Relaxed structures: Pnma SrY2O4(100) on P63mc CdS(10-10)

2 cells of SrY2O4(100) on 3 of CdS(10-10), with [010] along [0001]; the film is strained by +4.7% and −0.7% in the plane and −1.1% along its normal. The learned potential PET-MAD placed the film on the substrate, for up to three pairs of terminations. DFT then relaxed up to 6 Å on each side of the interface, with the rest of the substrate held and the rest of the film rigid, and the same atoms of each slab alone.

The interface (36 Cd, 64 O, 36 S, 16 Sr and 32 Y atoms), relaxed in r2SCAN+rVV10:
184
Lattice="0 6.7608 0 -12.4477 0 0 0 0 53.76" pbc="T T F"
S -10.373 4.019 6.657
S -6.224 4.019 6.657
S -2.075 4.019 6.657
Cd -10.37 6.305 7.409
Cd -6.221 6.305 7.409
Cd -2.071 6.305 7.409
Cd -8.298 3.365 7.898
Cd -4.149 3.365 7.898
Cd 0 3.365 7.898
S -12.446 0.775 8.046
S -8.297 0.775 8.046
S -4.147 0.775 8.046
S -8.298 4.176 10.363
S -4.149 4.176 10.363
S 0 4.176 10.363
Cd -8.298 6.713 10.466
Cd -4.149 6.713 10.466
Cd 0 6.713 10.466
S -10.373 0.842 11.589
S -6.224 0.842 11.589
S -2.075 0.842 11.589
Cd -10.373 3.383 11.589
Cd -6.224 3.383 11.589
Cd -2.075 3.383 11.589
Cd -10.373 0.003 13.985
Cd -6.224 0.003 13.985
Cd -2.075 0.003 13.985
S -10.373 4.223 13.985
S -6.224 4.223 13.985
S -2.075 4.223 13.985
S -8.299 0.842 15.183
S -4.149 0.842 15.183
S 0 0.842 15.183
Cd -8.299 3.383 15.183
Cd -4.149 3.383 15.183
Cd 0 3.383 15.183
Cd -8.299 0.003 17.578
Cd -4.149 0.003 17.578
Cd 0 0.003 17.578
S -8.299 4.223 17.578
S -4.149 4.223 17.578
S 0 4.223 17.578
S -10.373 0.842 18.776
S -6.224 0.842 18.776
S -2.075 0.842 18.776
Cd -10.373 3.383 18.776
Cd -6.224 3.383 18.776
Cd -2.075 3.383 18.776
Cd -10.373 0.003 21.172
Cd -6.224 0.003 21.172
Cd -2.075 0.003 21.172
S -10.373 4.223 21.172
S -6.224 4.223 21.172
S -2.075 4.223 21.172
S -12.43 0.837 22.292
S -4.163 0.827 22.337
Cd -12.407 3.364 22.319
Cd -4.184 3.364 22.269
S -8.26 0.782 22.433
Cd -8.323 3.334 22.416
S -0.079 4.151 24.73
Cd -12.082 6.716 24.676
Cd -4.332 6.657 24.707
S -4.377 4.094 24.751
Cd -2.223 2.898 24.851
S -8.455 4.14 24.854
Cd -8.117 6.695 24.924
S -2.014 0.536 25.411
Cd -6.481 2.892 25.591
S -10.175 0.692 25.996
Cd -10.524 3.166 26.144
S -6.07 0.614 26.329
Sr -1.294 5.003 27.805
Sr -1.224 1.573 27.992
O -11.695 3.246 27.954
O -12.001 6.569 28.233
O -3.001 3.227 28.723
O -2.991 6.582 28.801
Y -10.814 1.469 29.345
Y -4.579 1.496 29.344
O -8.695 4.894 29.345
O -8.655 1.506 29.353
Y -10.887 4.917 29.385
Y -4.547 4.899 29.403
O -5.819 3.203 29.901
O -5.801 6.578 29.982
O -0.612 1.559 30.334
O -0.659 4.847 30.254
Y -8.076 3.205 30.598
Y -8.043 6.575 30.598
O -10.481 3.188 30.827
Y -1.933 3.208 30.939
O -10.464 6.59 30.859
Y -1.875 6.585 30.895
O -3.528 1.51 31.255
O -3.527 4.894 31.296
O -7.292 1.516 32.135
O -7.294 4.883 32.133
Sr -5.295 3.197 32.533
Sr -5.263 6.587 32.535
Sr -11.338 1.522 32.595
Sr -11.321 4.891 32.625
O -1.134 6.575 32.949
O -1.14 3.204 32.965
O -9.737 3.206 33.778
O -9.737 6.587 33.778
Y -8.146 1.507 34.266
O -4.235 1.519 34.28
Y -1.897 1.508 34.275
Y -8.146 4.887 34.266
O -4.235 4.899 34.28
Y -1.897 4.888 34.275
O -6.826 3.199 34.904
O -6.826 6.58 34.904
O -12.201 1.518 35.157
O -12.201 4.899 35.157
Y -10.877 3.21 35.793
Y -4.679 3.204 35.784
O -2.343 3.195 35.779
Y -10.877 6.591 35.793
Y -4.679 6.585 35.784
O -2.343 6.576 35.779
O -9.287 1.511 36.284
O -9.287 4.892 36.284
O -5.463 1.518 37.122
O -5.463 4.898 37.122
Sr -7.638 3.224 37.46
Sr -7.638 6.605 37.46
Sr -1.412 1.535 37.556
Sr -1.412 4.915 37.556
O -11.688 3.206 37.894
O -11.688 6.587 37.894
O -3.061 3.202 38.734
O -3.061 6.582 38.734
Y -10.902 1.514 39.232
O -8.565 1.505 39.237
Y -4.65 1.519 39.223
Y -10.902 4.894 39.232
O -8.565 4.885 39.237
Y -4.65 4.899 39.223
O -5.975 3.208 39.859
O -5.975 6.588 39.859
O -0.6 1.504 40.113
O -0.6 4.885 40.113
O -10.456 3.207 40.736
Y -8.119 3.201 40.741
O -10.456 6.588 40.736
Y -8.119 6.581 40.741
Y -1.92 3.193 40.751
Y -1.92 6.574 40.751
O -3.512 1.514 41.239
O -3.512 4.894 41.239
O -7.366 1.512 42.059
O -7.366 4.892 42.059
Sr -5.085 3.204 42.446
Sr -5.085 6.584 42.446
Sr -11.505 1.511 42.49
Sr -11.505 4.891 42.49
O -1.065 3.202 42.866
O -1.065 6.582 42.866
O -9.737 3.202 43.728
O -9.737 6.583 43.728
Y -8.099 1.512 44.117
Y -8.099 4.892 44.117
O -4.268 1.51 44.189
O -4.268 4.891 44.189
Y -1.859 1.51 44.407
Y -1.859 4.89 44.407
O -6.862 3.202 44.739
O -6.862 6.582 44.739
O -12.022 1.51 45.046
O -12.022 4.89 45.046
Y -10.773 3.2 45.608
O -2.453 3.201 45.636
Y -10.773 6.58 45.608
O -2.453 6.581 45.636
Y -4.633 3.2 45.725
Y -4.633 6.58 45.725
O -9.23 1.51 46.293
O -9.23 4.891 46.293
O -5.706 1.509 46.929
O -5.706 4.89 46.929
Sr -7.435 3.202 47.152
Sr -7.435 6.582 47.152

The strained slab of Pnma SrY2O4(100) alone (64 O, 16 Sr and 32 Y atoms), relaxed in r2SCAN+rVV10:
112
Lattice="0 6.7608 0 -12.4477 0 0 0 0 33.6" pbc="T T F"
Sr -1.234 1.498 7.194
Sr -1.234 4.879 7.193
O -11.939 3.188 7.378
O -11.939 6.569 7.378
O -3.032 3.188 8.013
O -3.032 6.569 8.013
Y -10.876 1.498 8.601
Y -10.876 4.879 8.602
O -8.697 1.499 8.667
Y -4.572 1.498 8.714
O -8.697 4.879 8.668
Y -4.572 4.879 8.713
O -5.824 3.188 9.253
O -5.824 6.569 9.253
O -0.673 1.498 9.562
O -0.673 4.879 9.562
Y -8.103 3.189 9.906
Y -8.103 6.569 9.906
O -10.513 3.189 10.121
O -10.513 6.57 10.121
Y -1.909 3.188 10.209
Y -1.909 6.569 10.209
O -3.531 1.498 10.584
O -3.531 4.878 10.584
O -7.306 1.498 11.442
O -7.306 4.879 11.442
Sr -5.31 3.19 11.844
Sr -5.311 6.571 11.844
Sr -11.335 1.502 11.883
Sr -11.334 4.883 11.883
O -1.153 3.186 12.245
O -1.153 6.567 12.245
O -9.752 3.193 13.072
O -9.752 6.574 13.072
Y -8.161 1.494 13.56
O -4.25 1.506 13.574
Y -1.913 1.495 13.569
Y -8.161 4.874 13.56
O -4.25 4.886 13.574
Y -1.913 4.875 13.569
O -6.841 3.186 14.198
O -6.841 6.567 14.198
O -12.216 1.505 14.452
O -12.216 4.886 14.452
Y -10.892 3.197 15.087
Y -4.694 3.191 15.078
O -2.358 3.183 15.073
Y -10.892 6.578 15.087
Y -4.694 6.572 15.078
O -2.358 6.563 15.073
O -9.303 1.498 15.578
O -9.303 4.879 15.578
O -5.478 1.505 16.416
O -5.478 4.885 16.416
Sr -7.653 3.211 16.754
Sr -7.653 6.592 16.754
Sr -1.427 1.522 16.85
Sr -1.427 4.902 16.85
O -11.703 3.193 17.188
O -11.703 6.574 17.188
O -3.076 3.189 18.029
O -3.076 6.569 18.029
Y -10.918 1.501 18.526
O -8.58 1.492 18.531
Y -4.665 1.506 18.517
Y -10.918 4.881 18.526
O -8.58 4.872 18.531
Y -4.665 4.886 18.517
O -5.99 3.195 19.153
O -5.99 6.575 19.153
O -0.615 1.491 19.407
O -0.615 4.872 19.407
O -10.472 3.194 20.03
Y -8.134 3.188 20.035
Y -1.935 3.18 20.045
O -10.472 6.575 20.03
Y -8.134 6.569 20.035
Y -1.935 6.561 20.045
O -3.527 1.501 20.533
O -3.527 4.881 20.533
O -7.382 1.499 21.353
O -7.382 4.879 21.353
Sr -5.1 3.191 21.74
Sr -5.1 6.571 21.74
Sr -11.52 1.498 21.784
Sr -11.52 4.878 21.784
O -1.08 3.189 22.16
O -1.08 6.569 22.16
O -9.752 3.189 23.022
O -9.752 6.57 23.022
Y -8.114 1.499 23.411
Y -8.114 4.879 23.411
O -4.283 1.497 23.483
O -4.283 4.878 23.483
Y -1.874 1.497 23.701
Y -1.874 4.877 23.701
O -6.877 3.189 24.033
O -6.877 6.569 24.033
O -12.037 1.497 24.34
O -12.037 4.877 24.34
Y -10.789 3.187 24.902
O -2.468 3.188 24.93
Y -10.789 6.568 24.902
O -2.468 6.568 24.93
Y -4.649 3.187 25.019
Y -4.649 6.568 25.019
O -9.245 1.497 25.587
O -9.245 4.878 25.587
O -5.721 1.496 26.223
O -5.721 4.877 26.223
Sr -7.45 3.189 26.446
Sr -7.45 6.569 26.446
